Relaxed structures from a DFT study of SiH2(NEt2)2 adsorbed on hydroxylated rutile SnO2(110), with 4.7 terminal OH and 4.7 bridging OH per nm²

They can include metastable forms and reference structures, such as a clean host or a free molecule. Learned potentials proposed many of the starting structures, and made any amorphous part.

A slab (C8H54N2O144SiSn64), relaxed in r2SCAN+rVV10 with the first 120 atoms held:
273
Lattice="14.4465 0 0 -6.2327 11.8843 0 0 0 39" pbc="T T F"
H 0.838 0.036 5
H 3.671 1.522 5
H 6.503 3.007 5
H 9.336 4.493 5
H -2.278 5.978 5
H 0.554 7.464 5
H 3.387 8.949 5
H 6.22 10.435 5
O 3.061 0.913 5.441
O 5.893 2.398 5.441
O 8.726 3.884 5.441
O 11.559 5.369 5.441
O -0.056 6.855 5.441
O 2.777 8.341 5.441
O 5.61 9.826 5.441
O 8.442 11.312 5.441
H 6.735 0.909 5.69
H 9.567 2.395 5.69
H 12.4 3.88 5.69
H 0.786 5.366 5.69
H 3.618 6.851 5.69
H 6.451 8.337 5.69
H 9.283 9.822 5.69
H -2.331 11.308 5.69
O 7.166 0.102 6.104
O 9.998 1.588 6.104
O 12.831 3.073 6.104
O 1.217 4.559 6.104
O 4.049 6.045 6.104
O 6.882 7.53 6.104
O 9.714 9.016 6.104
O -1.9 10.501 6.104
O 12.438 0.378 7.237
O 0.824 1.863 7.237
O 3.657 3.349 7.237
O 6.489 4.834 7.237
O 9.322 6.32 7.237
O -2.292 7.805 7.237
O 0.54 9.291 7.237
O 3.373 10.776 7.237
Sn 2.862 1.425 7.388
Sn 5.695 2.911 7.388
Sn 8.527 4.396 7.388
Sn 11.36 5.882 7.388
Sn -0.254 7.367 7.388
Sn 2.579 8.853 7.388
Sn 5.411 10.338 7.388
Sn -6.203 11.824 7.388
Sn 8.659 0.7 7.462
Sn 11.492 2.186 7.462
Sn -0.122 3.671 7.462
Sn 2.71 5.157 7.462
Sn 5.543 6.643 7.462
Sn 8.376 8.128 7.462
Sn -3.239 9.614 7.462
Sn -0.406 11.099 7.462
O 4.888 1.021 7.633
O 7.72 2.507 7.633
O 10.553 3.992 7.633
O -1.061 5.478 7.633
O 1.771 6.963 7.633
O 4.604 8.449 7.633
O 7.436 9.934 7.633
O -4.178 11.42 7.633
O 10.134 1.334 8.742
O 12.967 2.819 8.742
O 1.353 4.305 8.742
O 4.185 5.79 8.742
O 7.018 7.276 8.742
O -4.596 8.761 8.742
O -1.764 10.247 8.742
O 1.069 11.732 8.742
O -0.041 0.077 9.446
O 2.792 1.563 9.446
O 5.624 3.049 9.446
O 8.457 4.534 9.446
O -3.157 6.02 9.446
O -0.325 7.505 9.446
O 2.508 8.991 9.446
O 5.34 10.476 9.446
O 5.207 0.401 10.71
Sn 1.419 0.737 10.744
O 8.039 1.887 10.71
Sn 4.252 2.223 10.744
O 10.872 3.372 10.71
Sn 7.084 3.708 10.744
O -0.742 4.858 10.71
Sn 9.917 5.194 10.744
O 2.09 6.343 10.71
Sn -1.697 6.679 10.744
O 4.923 7.829 10.71
Sn 1.135 8.165 10.744
O 7.755 9.314 10.71
Sn 3.968 9.65 10.744
O -3.859 10.8 10.71
Sn 6.8 11.136 10.744
Sn 10.062 1.473 10.799
Sn -1.552 2.958 10.799
Sn 1.28 4.444 10.799
Sn 4.113 5.929 10.799
Sn 6.946 7.415 10.799
Sn -4.668 8.9 10.799
Sn -1.836 10.386 10.799
Sn 0.997 11.871 10.799
O 12.08 1.068 10.854
O 0.466 2.554 10.854
O 3.299 4.039 10.854
O 6.131 5.525 10.854
O 8.964 7.01 10.854
O -2.65 8.496 10.854
O 0.182 9.981 10.854
O 3.015 11.467 10.854
O 2.861 1.431 12.051
O 5.694 2.916 12.051
O 8.526 4.402 12.051
O -3.088 5.887 12.051
O -0.255 7.373 12.051
O 2.577 8.858 12.051
O 5.41 10.344 12.051
O -6.204 11.829 12.051
O 7.192 0.066 12.845
O 10.023 1.55 12.848
O -1.591 3.034 12.849
O 1.236 4.519 12.846
O 4.073 6.007 12.844
O 6.903 7.492 12.845
O -4.709 8.98 12.845
O -1.878 10.464 12.844
O 12.417 0.424 14.042
O 0.803 1.911 14.046
O 3.636 3.397 14.037
O 6.468 4.882 14.044
O 9.299 6.369 14.035
O -2.313 7.855 14.041
O 0.52 9.34 14.037
O 3.352 10.825 14.044
Sn -0.012 0.022 14.096
Sn 2.821 1.508 14.096
Sn 5.653 2.992 14.096
Sn 8.487 4.478 14.096
Sn 2.682 5.213 14.147
Sn -3.129 5.964 14.096
Sn -0.295 7.45 14.095
Sn 8.347 8.184 14.15
Sn 2.537 8.935 14.097
Sn 5.37 10.42 14.096
Sn -0.433 11.156 14.147
Sn 8.634 0.759 14.155
O 4.844 1.093 14.185
Sn 11.466 2.243 14.158
O 7.676 2.579 14.187
Sn -0.154 3.728 14.163
O 10.509 4.064 14.188
O -1.105 5.551 14.185
Sn 5.515 6.699 14.153
O 1.728 7.035 14.186
O 4.56 8.521 14.189
Sn -3.266 9.671 14.153
O 7.392 10.006 14.188
O -4.222 11.492 14.189
O 1.32 4.381 15.449
O 4.141 5.871 15.448
O 9.807 8.842 15.449
O -1.805 10.331 15.449
O 1.026 11.809 15.446
O 10.095 1.416 15.458
O 12.921 2.894 15.463
O 6.977 7.358 15.45
O 11.239 6.104 16.148
O -0.364 7.597 16.149
O 14.361 0.156 16.152
O 2.755 1.643 16.152
O 5.573 3.133 16.152
O 8.421 4.617 16.15
O 2.465 9.071 16.155
O 5.298 10.559 16.155
O 7.988 1.954 17.236
O -0.783 4.929 17.209
O 5.163 0.471 17.27
O 10.832 3.438 17.291
O 2.051 6.415 17.266
O 4.88 7.898 17.264
O 7.713 9.38 17.268
O -3.901 10.865 17.262
Sn 1.395 0.788 17.425
Sn 4.222 2.279 17.438
Sn 7.056 3.762 17.422
Sn 9.893 5.247 17.437
Sn -1.72 6.732 17.421
Sn 1.108 8.221 17.436
Sn 3.94 9.704 17.433
Sn 6.772 11.189 17.431
Sn 7.188 0.067 17.499
Sn 10.018 1.552 17.519
Sn -1.593 3.043 17.534
Sn 1.234 4.526 17.504
Sn 4.072 6.008 17.504
Sn 6.905 7.491 17.507
Sn -4.707 8.974 17.505
Sn -1.875 10.463 17.507
O 12.06 1.116 17.691
O 0.449 2.593 17.656
O 3.273 4.087 17.672
O 6.109 5.57 17.652
O 8.943 7.054 17.67
O -2.67 8.541 17.656
O 0.163 10.03 17.663
O 2.993 11.51 17.655
O 2.884 1.384 18.792
O 5.718 2.88 18.791
O 8.541 4.356 18.781
O -3.046 5.843 18.775
O -0.231 7.332 18.786
O 2.603 8.819 18.795
O 5.437 10.298 18.795
O -6.166 11.765 18.78
H 3.316 0.576 19.203
H 6.151 2.074 19.203
H 8.968 3.536 19.188
H -2.596 5.035 19.196
H 0.204 6.517 19.192
H 3.033 8.013 19.208
H 5.869 9.487 19.2
H -5.733 10.952 19.187
O -1.696 3.676 19.445
O 0.982 5.031 19.448
O 7.012 0.589 19.452
O 9.714 2.043 19.457
O 3.891 6.523 19.457
O 6.697 7.994 19.461
O -4.907 9.481 19.46
O -2.079 10.971 19.457
H 9.025 1.464 19.82
H 0.253 4.485 19.789
H 3.303 5.907 19.915
H 6.058 7.398 19.879
H 8.922 8.874 19.893
H -2.693 10.361 19.891
H 0.19 11.859 19.911
H 12.505 3.054 20.188
H 0.38 2.303 20.308
H 12.983 0.537 20.481
H 10.261 5.249 20.727
H 11.295 0.655 20.912
C 12.306 0.727 21.317
H 0.633 0.888 21.324
C 0.535 1.974 21.336
H 9.247 3.984 21.396
H -1.329 5.555 21.435
H -2.586 6.788 21.357
H 8.102 6.135 21.487
H 1.482 2.39 21.684
C 9.828 4.871 21.66
N 12.497 2.121 21.758
C -1.924 6.247 22.037
H 6.121 10.558 21.975
C -0.59 2.432 22.25
C 8.89 5.933 22.217
H -0.535 3.521 22.365
H 9.408 6.876 22.405
C 6.283 11.554 22.394
H 10.02 2.004 22.527
H -1.25 6.974 22.494
N 10.869 4.447 22.59
Si 11.243 2.794 22.796
H 7.296 11.581 22.801
C -2.708 5.497 23.11
H 8.429 5.604 23.15
H 5.584 11.686 23.224
H -0.429 2.013 23.254
H 11.147 6.215 23.692
H -2.015 5.035 23.818
H 11.727 2.653 24.199

A slab (C8H54N2O144SiSn64), relaxed in r2SCAN+rVV10 with the first 120 atoms held:
273
Lattice="14.4465 0 0 -6.2327 11.8843 0 0 0 39" pbc="T T F"
H 0.838 0.036 5
H 3.671 1.522 5
H 6.503 3.007 5
H 9.336 4.493 5
H -2.278 5.978 5
H 0.554 7.464 5
H 3.387 8.949 5
H 6.22 10.435 5
O 3.061 0.913 5.441
O 5.893 2.398 5.441
O 8.726 3.884 5.441
O 11.559 5.369 5.441
O -0.056 6.855 5.441
O 2.777 8.341 5.441
O 5.61 9.826 5.441
O 8.442 11.312 5.441
H 6.735 0.909 5.69
H 9.567 2.395 5.69
H 12.4 3.88 5.69
H 0.786 5.366 5.69
H 3.618 6.851 5.69
H 6.451 8.337 5.69
H 9.283 9.822 5.69
H -2.331 11.308 5.69
O 7.166 0.102 6.104
O 9.998 1.588 6.104
O 12.831 3.073 6.104
O 1.217 4.559 6.104
O 4.049 6.045 6.104
O 6.882 7.53 6.104
O 9.714 9.016 6.104
O -1.9 10.501 6.104
O 12.438 0.378 7.237
O 0.824 1.863 7.237
O 3.657 3.349 7.237
O 6.489 4.834 7.237
O 9.322 6.32 7.237
O -2.292 7.805 7.237
O 0.54 9.291 7.237
O 3.373 10.776 7.237
Sn 2.862 1.425 7.388
Sn 5.695 2.911 7.388
Sn 8.527 4.396 7.388
Sn 11.36 5.882 7.388
Sn -0.254 7.367 7.388
Sn 2.579 8.853 7.388
Sn 5.411 10.338 7.388
Sn -6.203 11.824 7.388
Sn 8.659 0.7 7.462
Sn 11.492 2.186 7.462
Sn -0.122 3.671 7.462
Sn 2.71 5.157 7.462
Sn 5.543 6.643 7.462
Sn 8.376 8.128 7.462
Sn -3.239 9.614 7.462
Sn -0.406 11.099 7.462
O 4.888 1.021 7.633
O 7.72 2.507 7.633
O 10.553 3.992 7.633
O -1.061 5.478 7.633
O 1.771 6.963 7.633
O 4.604 8.449 7.633
O 7.436 9.934 7.633
O -4.178 11.42 7.633
O 10.134 1.334 8.742
O 12.967 2.819 8.742
O 1.353 4.305 8.742
O 4.185 5.79 8.742
O 7.018 7.276 8.742
O -4.596 8.761 8.742
O -1.764 10.247 8.742
O 1.069 11.732 8.742
O -0.041 0.077 9.446
O 2.792 1.563 9.446
O 5.624 3.049 9.446
O 8.457 4.534 9.446
O -3.157 6.02 9.446
O -0.325 7.505 9.446
O 2.508 8.991 9.446
O 5.34 10.476 9.446
O 5.207 0.401 10.71
Sn 1.419 0.737 10.744
O 8.039 1.887 10.71
Sn 4.252 2.223 10.744
O 10.872 3.372 10.71
Sn 7.084 3.708 10.744
O -0.742 4.858 10.71
Sn 9.917 5.194 10.744
O 2.09 6.343 10.71
Sn -1.697 6.679 10.744
O 4.923 7.829 10.71
Sn 1.135 8.165 10.744
O 7.755 9.314 10.71
Sn 3.968 9.65 10.744
O -3.859 10.8 10.71
Sn 6.8 11.136 10.744
Sn 10.062 1.473 10.799
Sn -1.552 2.958 10.799
Sn 1.28 4.444 10.799
Sn 4.113 5.929 10.799
Sn 6.946 7.415 10.799
Sn -4.668 8.9 10.799
Sn -1.836 10.386 10.799
Sn 0.997 11.871 10.799
O 12.08 1.068 10.854
O 0.466 2.554 10.854
O 3.299 4.039 10.854
O 6.131 5.525 10.854
O 8.964 7.01 10.854
O -2.65 8.496 10.854
O 0.182 9.981 10.854
O 3.015 11.467 10.854
O 2.861 1.431 12.051
O 5.694 2.916 12.051
O 8.526 4.402 12.051
O -3.088 5.887 12.051
O -0.255 7.373 12.051
O 2.577 8.858 12.051
O 5.41 10.344 12.051
O -6.204 11.829 12.051
O 7.19 0.064 12.846
O 10.02 1.549 12.845
O -1.592 3.035 12.845
O 1.24 4.521 12.845
O 4.073 6.006 12.846
O 6.905 7.492 12.845
O -4.709 8.978 12.845
O -1.876 10.463 12.846
O 12.417 0.425 14.041
O 0.803 1.911 14.044
O 3.635 3.397 14.042
O 6.468 4.882 14.044
O 9.301 6.368 14.041
O -2.313 7.854 14.043
O 0.52 9.339 14.043
O 3.351 10.824 14.045
Sn -0.012 0.021 14.096
Sn 2.821 1.507 14.097
Sn 11.464 2.242 14.15
Sn 5.653 2.992 14.096
Sn 8.487 4.478 14.095
Sn -3.128 5.964 14.097
Sn -0.295 7.449 14.097
Sn 2.537 8.934 14.098
Sn 5.37 10.42 14.098
Sn 8.631 0.757 14.154
O 4.844 1.093 14.186
O 7.677 2.579 14.188
Sn -0.149 3.729 14.152
O 10.51 4.064 14.186
Sn 2.683 5.213 14.153
O -1.105 5.55 14.186
Sn 5.515 6.699 14.152
O 1.728 7.035 14.188
Sn 8.348 8.184 14.151
O 4.56 8.521 14.188
Sn -3.266 9.67 14.152
O 7.393 10.006 14.188
Sn -0.433 11.156 14.152
O -4.222 11.492 14.188
O 10.094 1.414 15.449
O -1.521 2.897 15.448
O 9.808 8.841 15.449
O 1.309 4.389 15.452
O 4.143 5.873 15.45
O 6.976 7.358 15.45
O -1.805 10.329 15.451
O 1.026 11.815 15.453
O 8.421 4.617 16.15
O 14.36 0.158 16.154
O 2.751 1.643 16.154
O 5.581 3.126 16.151
O -3.198 6.101 16.154
O -0.364 7.585 16.154
O 2.465 9.07 16.157
O 5.298 10.556 16.156
O 5.164 0.47 17.272
O 8 1.955 17.259
O 10.83 3.439 17.263
O -0.79 4.924 17.257
O 2.05 6.413 17.273
O 4.881 7.897 17.264
O 7.713 9.382 17.265
O -3.903 10.864 17.258
Sn 1.391 0.786 17.429
Sn 4.224 2.276 17.437
Sn 7.063 3.763 17.422
Sn 9.893 5.247 17.433
Sn -1.723 6.734 17.433
Sn 1.107 8.219 17.439
Sn 3.941 9.702 17.436
Sn 6.773 11.187 17.436
Sn 7.189 0.067 17.512
Sn 10.023 1.549 17.506
Sn -1.591 3.033 17.503
Sn 1.236 4.526 17.511
Sn 4.075 6.006 17.507
Sn 6.905 7.492 17.509
Sn -4.708 8.976 17.507
Sn -1.877 10.463 17.507
O 3.273 4.084 17.649
O 12.06 1.111 17.662
O 0.448 2.599 17.667
O 6.114 5.569 17.653
O 8.944 7.054 17.66
O -2.671 8.54 17.658
O 0.162 10.029 17.664
O 2.995 11.511 17.663
O 2.886 1.363 18.783
O 5.726 2.894 18.781
O 8.555 4.358 18.788
O -3.061 5.845 18.794
O -0.234 7.333 18.791
O 2.603 8.815 18.797
O 5.435 10.298 18.796
O -6.179 11.786 18.794
H 3.322 0.553 19.197
H 6.148 2.09 19.212
H 8.986 3.549 19.199
H -2.631 5.037 19.204
H 0.199 6.518 19.2
H 3.031 8.01 19.215
H 5.866 9.489 19.207
H -5.745 10.977 19.204
O 7.002 0.596 19.458
O 9.824 2.063 19.457
O -1.798 3.537 19.455
O 0.993 5.053 19.454
O 3.909 6.519 19.456
O 6.714 8.003 19.459
O -4.906 9.49 19.458
O -2.087 10.969 19.456
H 6.378 0.008 19.909
H 9.206 1.458 19.892
H 12.017 2.935 19.876
H 0.354 4.462 19.879
H 3.374 5.875 19.942
H 6.11 7.388 19.901
H 8.928 8.882 19.895
H -2.711 10.369 19.889
H 3.235 3.586 20.346
H 1.139 2.511 20.573
H 6.093 5.092 20.694
H 4.749 1.78 20.985
Si 3.767 2.791 21.48
H 0.59 1.189 21.571
C 1.048 2.185 21.613
H 7.642 5.091 21.55
C 6.558 5.086 21.684
H -0.863 3.159 21.937
H 6.493 2.956 21.963
H 2.566 5.482 22.131
N 2.38 2.091 22.195
H 6.281 6.007 22.201
H -4.395 11.273 22.16
H -2.64 11.476 22.188
H 4.057 6.42 22.263
C 0.136 3.139 22.378
H 0.542 4.153 22.356
C 6.115 3.851 22.469
N 4.676 3.696 22.622
C 3.338 5.824 22.827
C -3.55 11.573 22.784
C 2.525 1.125 23.278
H 0.041 2.841 23.424
H 6.579 3.866 23.465
C 4.005 4.635 23.517
H 2.852 6.473 23.561
H -3.488 10.875 23.622
H 1.659 1.2 23.946
H 3.399 1.405 23.875
H 3.24 4.092 24.085
H 4.741 4.992 24.246

A slab (C8H54N2O144SiSn64), relaxed in r2SCAN+rVV10 with the first 120 atoms held:
273
Lattice="14.4465 0 0 -6.2327 11.8843 0 0 0 39" pbc="T T F"
H 0.838 0.036 5
H 3.671 1.522 5
H 6.503 3.007 5
H 9.336 4.493 5
H -2.278 5.978 5
H 0.554 7.464 5
H 3.387 8.949 5
H 6.22 10.435 5
O 3.061 0.913 5.441
O 5.893 2.398 5.441
O 8.726 3.884 5.441
O 11.559 5.369 5.441
O -0.056 6.855 5.441
O 2.777 8.341 5.441
O 5.61 9.826 5.441
O 8.442 11.312 5.441
H 6.735 0.909 5.69
H 9.567 2.395 5.69
H 12.4 3.88 5.69
H 0.786 5.366 5.69
H 3.618 6.851 5.69
H 6.451 8.337 5.69
H 9.283 9.822 5.69
H -2.331 11.308 5.69
O 7.166 0.102 6.104
O 9.998 1.588 6.104
O 12.831 3.073 6.104
O 1.217 4.559 6.104
O 4.049 6.045 6.104
O 6.882 7.53 6.104
O 9.714 9.016 6.104
O -1.9 10.501 6.104
O 12.438 0.378 7.237
O 0.824 1.863 7.237
O 3.657 3.349 7.237
O 6.489 4.834 7.237
O 9.322 6.32 7.237
O -2.292 7.805 7.237
O 0.54 9.291 7.237
O 3.373 10.776 7.237
Sn 2.862 1.425 7.388
Sn 5.695 2.911 7.388
Sn 8.527 4.396 7.388
Sn 11.36 5.882 7.388
Sn -0.254 7.367 7.388
Sn 2.579 8.853 7.388
Sn 5.411 10.338 7.388
Sn -6.203 11.824 7.388
Sn 8.659 0.7 7.462
Sn 11.492 2.186 7.462
Sn -0.122 3.671 7.462
Sn 2.71 5.157 7.462
Sn 5.543 6.643 7.462
Sn 8.376 8.128 7.462
Sn -3.239 9.614 7.462
Sn -0.406 11.099 7.462
O 4.888 1.021 7.633
O 7.72 2.507 7.633
O 10.553 3.992 7.633
O -1.061 5.478 7.633
O 1.771 6.963 7.633
O 4.604 8.449 7.633
O 7.436 9.934 7.633
O -4.178 11.42 7.633
O 10.134 1.334 8.742
O 12.967 2.819 8.742
O 1.353 4.305 8.742
O 4.185 5.79 8.742
O 7.018 7.276 8.742
O -4.596 8.761 8.742
O -1.764 10.247 8.742
O 1.069 11.732 8.742
O -0.041 0.077 9.446
O 2.792 1.563 9.446
O 5.624 3.049 9.446
O 8.457 4.534 9.446
O -3.157 6.02 9.446
O -0.325 7.505 9.446
O 2.508 8.991 9.446
O 5.34 10.476 9.446
O 5.207 0.401 10.71
Sn 1.419 0.737 10.744
O 8.039 1.887 10.71
Sn 4.252 2.223 10.744
O 10.872 3.372 10.71
Sn 7.084 3.708 10.744
O -0.742 4.858 10.71
Sn 9.917 5.194 10.744
O 2.09 6.343 10.71
Sn -1.697 6.679 10.744
O 4.923 7.829 10.71
Sn 1.135 8.165 10.744
O 7.755 9.314 10.71
Sn 3.968 9.65 10.744
O -3.859 10.8 10.71
Sn 6.8 11.136 10.744
Sn 10.062 1.473 10.799
Sn -1.552 2.958 10.799
Sn 1.28 4.444 10.799
Sn 4.113 5.929 10.799
Sn 6.946 7.415 10.799
Sn -4.668 8.9 10.799
Sn -1.836 10.386 10.799
Sn 0.997 11.871 10.799
O 12.08 1.068 10.854
O 0.466 2.554 10.854
O 3.299 4.039 10.854
O 6.131 5.525 10.854
O 8.964 7.01 10.854
O -2.65 8.496 10.854
O 0.182 9.981 10.854
O 3.015 11.467 10.854
O 2.861 1.431 12.051
O 5.694 2.916 12.051
O 8.526 4.402 12.051
O -3.088 5.887 12.051
O -0.255 7.373 12.051
O 2.577 8.858 12.051
O 5.41 10.344 12.051
O -6.204 11.829 12.051
O 7.187 0.064 12.845
O 10.021 1.551 12.844
O 12.853 3.036 12.844
O 1.242 4.523 12.844
O 4.075 6.007 12.847
O 6.907 7.491 12.848
O 9.734 8.975 12.846
O -1.875 10.464 12.844
O 12.416 0.426 14.043
O 0.802 1.911 14.037
O 3.636 3.398 14.044
O 6.468 4.881 14.043
O 9.3 6.367 14.046
O -2.312 7.854 14.038
O 0.521 9.339 14.045
O 3.351 10.825 14.038
Sn -0.012 0.021 14.096
Sn 8.63 0.756 14.148
Sn 2.82 1.507 14.097
Sn 5.654 2.992 14.097
Sn -0.15 3.728 14.146
Sn 8.486 4.478 14.097
Sn -3.128 5.964 14.096
Sn -0.295 7.449 14.096
Sn 2.539 8.935 14.098
Sn -3.267 9.67 14.147
Sn 5.369 10.42 14.099
O 4.844 1.093 14.189
Sn 11.464 2.243 14.151
O 7.676 2.578 14.188
O 10.509 4.064 14.188
Sn 2.685 5.215 14.153
O -1.104 5.55 14.186
Sn 5.518 6.699 14.156
O 1.728 7.036 14.186
Sn 8.345 8.184 14.162
O 4.561 8.521 14.189
O 7.391 10.007 14.185
Sn -0.434 11.155 14.152
O -4.221 11.492 14.185
O 10.091 1.414 15.446
O -1.522 2.904 15.448
O 1.31 4.38 15.442
O -4.63 8.839 15.447
O -1.805 10.327 15.448
O 1.028 11.814 15.45
O 4.147 5.874 15.455
O 6.972 7.352 15.462
O -0.085 0.167 16.15
O 2.749 1.643 16.153
O 5.582 3.132 16.156
O 8.412 4.613 16.155
O -3.194 6.097 16.153
O -0.373 7.591 16.153
O 2.475 9.071 16.156
O 5.291 10.556 16.157
O 2.036 6.41 17.228
O 7.714 9.387 17.213
O 5.164 0.471 17.264
O 7.996 1.954 17.265
O 10.829 3.439 17.262
O -0.785 4.927 17.272
O 4.887 7.895 17.303
O -3.898 10.872 17.255
Sn 1.391 0.791 17.432
Sn 4.223 2.276 17.433
Sn 7.055 3.763 17.433
Sn 9.892 5.247 17.43
Sn -1.725 6.736 17.434
Sn 1.11 8.219 17.427
Sn 3.943 9.702 17.449
Sn 6.776 11.186 17.43
Sn 7.189 0.065 17.507
Sn 10.023 1.546 17.498
Sn -1.592 3.035 17.506
Sn 1.24 4.522 17.494
Sn 4.068 6.008 17.512
Sn 6.91 7.499 17.534
Sn -4.713 8.983 17.501
Sn -1.877 10.464 17.504
O 3.275 4.08 17.646
O 8.949 7.052 17.646
O 12.06 1.113 17.655
O 0.446 2.602 17.662
O 6.111 5.574 17.696
O -2.674 8.543 17.665
O 0.162 10.028 17.656
O 2.993 11.511 17.666
O 2.885 1.389 18.793
O 5.718 2.872 18.797
O 8.56 4.338 18.788
O -3.059 5.84 18.791
O -0.231 7.336 18.791
O 2.597 8.809 18.794
O 5.439 10.308 18.796
O -6.177 11.786 18.787
H 3.316 0.58 19.203
H 6.151 2.059 19.2
H 8.996 3.52 19.183
H -2.625 5.031 19.2
H 0.2 6.532 19.204
H 3.016 7.984 19.199
H 5.883 9.508 19.222
H -5.736 10.971 19.188
O 9.826 2.06 19.45
O 1.068 5.042 19.45
O 3.732 6.47 19.446
O 6.817 8.137 19.443
O -4.935 9.506 19.442
O 6.988 0.58 19.459
O -1.799 3.539 19.459
O -2.072 10.977 19.455
H 3.017 5.898 19.772
H 8.812 8.947 19.819
H 9.211 1.455 19.889
H 12.025 2.93 19.883
H 0.484 4.424 19.91
H -2.679 10.367 19.898
H 0.14 11.856 19.894
H 6.693 7.5 20.187
H 9.107 6.461 20.472
H 7.034 4.785 20.737
H 5.412 5.437 20.794
H 10.254 4.535 21.133
C 6.303 5.256 21.402
H 4.775 8.288 21.411
N 6.877 6.548 21.823
Si 8.616 6.643 21.854
H 10.355 2.249 22.091
H 5.665 3.336 22.135
H 4.092 6.823 22.103
H 8.704 2.88 22.178
C 10.248 4.401 22.218
C 4.71 7.693 22.324
H 8.864 8.016 22.372
C 5.97 4.303 22.543
H 11.296 4.48 22.538
C 9.723 3.01 22.552
N 9.462 5.487 22.789
C 6.093 7.294 22.815
H 6.661 8.194 23.065
H 4.202 8.284 23.088
H 6.835 4.145 23.191
H 5.147 4.674 23.155
H 9.714 2.829 23.629
H 5.992 6.72 23.747
C 9.362 5.537 24.242
H 8.736 6.398 24.502
H 8.831 4.656 24.629
H -3.197 6.539 24.576
H 11.329 4.787 24.791
C 10.706 5.669 24.947
H 10.56 5.783 26.022
